Relaxed crystal structures

CsRhP (P4/nmm), no spin, relaxed in r2SCAN+rVV10:
{"group": "P4/nmm", "origin": 2, "cell": {"a": 3.949, "c": 12.053}, "sites": [["Rh", "2a", 0.75, 0.25, 0], ["P", "2c", 0.25, 0.25, 0.1035], ["Cs", "2c", 0.25, 0.25, 0.7208]]}

Cs3Rh4P4 (P4mm), relaxed in r2SCAN+rVV10:
{"group": "P4mm", "cell": {"a": 5.529, "c": 12.262}, "sites": [["Rh", "4d", 0.2501, 0.2501, 0], ["P", "2c", 0.5, 0, 0.1019], ["P", "1a", 0, 0, 0.8966], ["P", "1b", 0.5, 0.5, 0.8962], ["Cs", "1a", 0, 0, 0.2836], ["Cs", "2c", 0.5, 0, 0.7256]]}

Cs3Ru4P4 (P4mm), no spin, relaxed in r2SCAN+rVV10:
{"group": "P4mm", "cell": {"a": 5.712, "c": 8.677}, "sites": [["Ru", "4d", 0.2504, 0.2504, 0], ["P", "2c", 0.5, 0, 0.129], ["P", "1a", 0, 0, 0.8673], ["P", "1b", 0.5, 0.5, 0.8684], ["Cs", "1a", 0, 0, 0.3479], ["Cs", "2c", 0.5, 0, 0.6377]]}

CsAgP2 (C2/m), relaxed in r2SCAN+rVV10:
{"group": "C2/m", "cell": {"a": 10.556, "b": 3.457, "c": 6.178, "beta": 87.3}, "sites": [["Ag", "2a", 0, 0, 0], ["Cs", "2d", 0, 0.5, 0.5], ["P", "4i", 0.2223, 0, 0.8933]]}

CsPd2P2 (I4/mmm), relaxed in r2SCAN+rVV10:
{"group": "I4/mmm", "cell": {"a": 4.178, "c": 13.537}, "sites": [["Cs", "2a", 0, 0, 0], ["Pd", "4d", 0, 0.5, 0.25], ["P", "4e", 0, 0, 0.3334]]}

CsPd2P2 (C2/m), relaxed in r2SCAN+rVV10:
{"group": "C2/m", "cell": {"a": 5.402, "b": 6.985, "c": 6.755, "beta": 107.33}, "sites": [["Pd", "4g", 0, 0.3048, 0], ["P", "4i", 0.8751, 0, 0.1172], ["Cs", "2d", 0, 0.5, 0.5]]}

CsPd2P2 (Cmcm), no spin, relaxed in r2SCAN+rVV10:
{"group": "Cmcm", "cell": {"a": 7, "b": 5.394, "c": 12.887}, "sites": [["Pd", "8e", 0.3049, 0, 0], ["P", "8f", 0, 0.8316, 0.0586], ["Cs", "4c", 0, 0.3104, 0.25]]}

CsPd2P2 (Pnma), no spin, relaxed in r2SCAN+rVV10:
{"group": "Pbnm", "cell": {"a": 4.416, "b": 8.614, "c": 12.833}, "sites": [["Pd", "8d", 0.3866, 0.1545, -0.0044], ["P", "8d", 0.1183, 0.9153, 0.0575], ["Cs", "4c", 0.7125, 0.1353, 0.25]]}

CsPd2P2 (Cmcm), relaxed in r2SCAN+rVV10:
{"group": "Cmcm", "cell": {"a": 7, "b": 5.393, "c": 12.887}, "sites": [["Pd", "8e", 0.3049, 0, 0], ["P", "8f", 0, 0.8316, 0.0586], ["Cs", "4c", 0, 0.3104, 0.25]]}

CsPd2P2 (Cmcm), relaxed in r2SCAN:
{"group": "Cmcm", "cell": {"a": 7.048, "b": 5.441, "c": 13.051}, "sites": [["Pd", "8e", 0.3056, 0, 0], ["P", "8f", 0, 0.8315, 0.0556], ["Cs", "4c", 0, 0.307, 0.25]]}

CsPd2P2 (Cmcm), relaxed in PBEsol:
{"group": "Cmcm", "cell": {"a": 6.921, "b": 5.372, "c": 12.917}, "sites": [["Pd", "8e", 0.3035, 0, 0], ["P", "8f", 0, 0.8296, 0.0606], ["Cs", "4c", 0, 0.3056, 0.25]]}
